Relaxed structures: F-43m Li2AgSb(110) on P42/mnm SnO2(110)

2 cells of Li2AgSb(110) on 3 of SnO2(110), with [001] along [1-10]; the film is strained by +3.3% and +2.1% in the plane and −0.8% along its normal. The learned potential PET-MAD placed the film on the substrate, for up to three pairs of terminations. DFT then relaxed up to 6 Å on each side of the interface, with the rest of the substrate held and the rest of the film rigid, and the same atoms of each slab alone.

The interface (20 Ag, 40 Li, 72 O, 20 Sb and 36 Sn atoms), relaxed in r2SCAN+rVV10:
188
Lattice="0 6.7203 0 -9.6145 0 0 0 0 56" pbc="T T F"
O -6.411 0 7.084
O -3.206 0 7.084
O -0.001 0 7.084
Sn -8.012 6.716 8.249
Sn -4.808 6.716 8.249
Sn -1.603 6.716 8.249
O -8.012 2.111 8.257
O -4.807 2.111 8.257
O -1.602 2.111 8.257
O -8.013 4.6 8.255
O -4.808 4.6 8.255
O -1.603 4.6 8.255
Sn -6.411 3.356 8.52
Sn -3.206 3.356 8.52
Sn -0.001 3.356 8.52
O -9.613 6.716 9.697
O -6.408 6.716 9.697
O -3.203 6.716 9.697
O -6.41 3.359 10.513
O -3.205 3.359 10.513
O -0.001 3.359 10.513
Sn -6.41 6.718 11.743
Sn -3.205 6.718 11.743
Sn 0 6.718 11.743
O -8.012 1.313 11.79
O -4.807 1.313 11.79
O -1.602 1.313 11.79
Sn -8.012 3.358 11.833
Sn -4.808 3.358 11.833
Sn -1.603 3.358 11.833
O -8.012 5.403 11.791
O -4.807 5.403 11.791
O -1.603 5.403 11.791
O -6.41 3.36 13.089
O -3.205 3.36 13.089
O 0 3.36 13.089
O -6.41 0 13.837
O -3.205 0 13.837
O 0 0 13.837
Sn -8.012 0 15.143
Sn -4.807 0 15.143
Sn -1.602 0 15.143
O -8.012 2.054 15.143
O -4.807 2.054 15.143
O -1.602 2.054 15.143
Sn -6.41 3.36 15.143
Sn -3.205 3.36 15.143
Sn 0 3.36 15.143
O -8.012 4.666 15.143
O -4.807 4.666 15.143
O -1.602 4.666 15.143
O -6.41 0 16.45
O -3.205 0 16.45
O 0 0 16.45
O -6.41 3.36 17.198
O -3.205 3.36 17.198
O 0 3.36 17.198
Sn -6.41 0 18.504
Sn -3.205 0 18.504
Sn 0 0 18.504
O -8.012 1.306 18.504
O -4.807 1.306 18.504
O -1.602 1.306 18.504
Sn -8.012 3.36 18.504
Sn -4.807 3.36 18.504
Sn -1.602 3.36 18.504
O -8.012 5.414 18.504
O -4.807 5.414 18.504
O -1.602 5.414 18.504
O -6.41 3.36 19.81
O -3.205 3.36 19.81
O 0 3.36 19.81
O -6.41 0 20.558
O -3.205 0 20.558
O 0 0 20.558
Sn -6.415 3.357 21.842
Sn -3.199 3.357 21.842
O -8.011 4.671 21.847
O -1.602 4.671 21.848
Sn -4.806 6.715 21.843
Sn -8.027 0 21.865
Sn -1.587 0 21.869
O -8.026 2.051 21.874
O -4.806 2.052 21.877
O -1.587 2.051 21.875
Sn 0.001 3.372 21.854
O -4.807 4.662 21.869
O -6.431 0.005 23.148
O -3.184 0.003 23.154
O -9.613 6.665 23.264
O -9.613 3.433 23.907
O -6.448 3.382 23.888
O -3.165 3.384 23.888
O -4.81 5.447 25.006
O -4.807 1.38 25.084
Sn -4.806 3.422 25.133
Sn -6.372 0.057 25.165
Sn -3.243 0.052 25.177
Sn -1.603 3.347 25.22
Sn -8.008 3.351 25.223
O -7.983 1.311 25.255
O -1.629 1.308 25.257
Sn -9.613 6.702 25.365
O -7.906 5.42 25.476
O -1.701 5.417 25.477
O -9.613 3.397 26.498
O -6.346 3.41 26.564
O -3.263 3.411 26.561
Li -7.163 4.913 27.481
Li -2.419 4.902 27.477
Li -4.794 3.257 27.881
Sb -4.775 6.64 28.035
Sb -9.594 0.046 28.242
Li -9.593 3.047 28.243
Ag -7.114 1.454 28.291
Ag -2.449 1.469 28.314
Li -4.774 1.632 30.303
Ag -4.783 4.93 30.339
Li -7.228 6.444 30.297
Li -2.333 6.431 30.292
Sb -7.162 3.357 30.352
Sb -2.395 3.368 30.36
Ag -9.582 4.866 30.384
Li -9.594 1.684 30.469
Ag -7.18 1.608 32.641
Ag -2.373 1.608 32.641
Li -9.584 3.303 32.641
Li -4.777 3.303 32.641
Li -7.181 4.976 32.641
Li -2.373 4.976 32.641
Sb -9.584 6.667 32.642
Sb -4.777 6.667 32.642
Li -9.584 1.616 34.95
Li -4.777 1.616 34.95
Sb -7.18 3.306 34.951
Sb -2.373 3.306 34.951
Ag -9.584 4.968 34.95
Ag -4.776 4.968 34.95
Li -7.18 6.663 34.95
Li -2.373 6.663 34.95
Ag -7.18 1.608 37.259
Ag -2.373 1.608 37.259
Li -9.584 3.303 37.259
Li -4.777 3.303 37.259
Li -7.181 4.976 37.259
Li -2.373 4.976 37.259
Sb -9.584 6.667 37.26
Sb -4.777 6.667 37.26
Li -9.584 1.616 39.568
Li -4.777 1.616 39.568
Sb -7.18 3.306 39.569
Sb -2.373 3.306 39.569
Ag -9.584 4.968 39.568
Ag -4.776 4.968 39.568
Li -7.18 6.663 39.568
Li -2.373 6.663 39.568
Ag -7.18 1.608 41.877
Ag -2.373 1.608 41.877
Li -9.584 3.303 41.877
Li -4.777 3.303 41.877
Li -7.181 4.976 41.877
Li -2.373 4.976 41.877
Sb -9.584 6.667 41.878
Sb -4.777 6.667 41.878
Li -9.584 1.616 44.186
Li -4.777 1.616 44.186
Sb -7.18 3.306 44.187
Sb -2.373 3.306 44.187
Ag -9.584 4.968 44.186
Ag -4.776 4.968 44.186
Li -7.18 6.663 44.186
Li -2.373 6.663 44.186
Li -9.587 3.176 46.342
Li -4.78 3.176 46.342
Ag -7.182 1.692 46.537
Ag -2.375 1.692 46.537
Li -7.179 4.842 46.493
Li -2.372 4.842 46.493
Sb -9.586 0.017 46.557
Sb -4.779 0.017 46.557
Ag -9.58 4.72 48.477
Ag -4.772 4.72 48.477
Li -7.175 6.503 48.589
Li -2.367 6.503 48.589
Li -9.581 1.918 48.846
Li -4.773 1.918 48.846
Sb -7.177 3.35 48.92
Sb -2.37 3.35 48.92

The strained slab of F-43m Li2AgSb(110) alone (20 Ag, 40 Li and 20 Sb atoms), relaxed in r2SCAN+rVV10:
80
Lattice="0 6.7203 0 -9.6145 0 0 0 0 34.56" pbc="T T F"
Sb -4.787 0.008 6.771
Li -2.407 5.28 6.81
Sb -9.598 6.701 6.777
Li -7.186 5.277 6.852
Li -4.8 3.101 7.117
Li -9.591 3.155 7.113
Ag -7.204 1.363 7.214
Ag -2.379 1.369 7.227
Sb -7.147 3.377 9.14
Sb -2.341 3.387 9.14
Ag -4.727 5.07 9.133
Li -9.526 1.468 9.203
Li -4.694 1.47 9.218
Ag -9.518 5.057 9.16
Li -7.1 6.54 9.345
Li -2.294 6.506 9.33
Ag -7.175 1.607 11.51
Ag -2.368 1.607 11.51
Li -9.579 3.302 11.509
Li -4.772 3.302 11.509
Li -7.176 4.975 11.51
Li -2.369 4.975 11.51
Sb -9.579 6.666 11.51
Sb -4.772 6.666 11.51
Li -9.58 1.615 13.819
Li -4.773 1.615 13.819
Sb -7.176 3.305 13.819
Sb -2.368 3.305 13.819
Ag -9.579 4.967 13.819
Ag -4.772 4.967 13.819
Li -7.176 6.662 13.819
Li -2.368 6.662 13.819
Ag -7.175 1.607 16.128
Ag -2.368 1.607 16.128
Li -9.579 3.302 16.128
Li -4.772 3.302 16.128
Li -7.176 4.975 16.128
Li -2.369 4.975 16.128
Sb -9.579 6.666 16.128
Sb -4.772 6.666 16.128
Li -9.58 1.615 18.437
Li -4.773 1.615 18.437
Sb -7.176 3.305 18.437
Sb -2.368 3.305 18.437
Ag -9.579 4.967 18.437
Ag -4.772 4.967 18.437
Li -7.176 6.662 18.437
Li -2.368 6.662 18.437
Ag -7.175 1.607 20.746
Ag -2.368 1.607 20.746
Li -9.579 3.302 20.746
Li -4.772 3.302 20.746
Li -7.176 4.975 20.746
Li -2.369 4.975 20.746
Sb -9.579 6.666 20.747
Sb -4.772 6.666 20.747
Li -9.58 1.615 23.055
Li -4.773 1.615 23.055
Sb -7.176 3.305 23.056
Sb -2.368 3.305 23.056
Ag -9.579 4.967 23.055
Ag -4.772 4.967 23.055
Li -7.176 6.662 23.055
Li -2.368 6.662 23.055
Li -9.583 3.175 25.21
Li -4.776 3.175 25.21
Sb -9.582 0.016 25.426
Sb -4.775 0.016 25.426
Ag -7.178 1.692 25.406
Ag -2.371 1.692 25.406
Li -7.175 4.841 25.361
Li -2.368 4.841 25.361
Ag -9.575 4.719 27.345
Ag -4.768 4.719 27.345
Li -7.17 6.502 27.457
Li -2.363 6.502 27.457
Li -9.576 1.917 27.714
Li -4.769 1.917 27.714
Sb -7.173 3.349 27.789
Sb -2.365 3.349 27.789
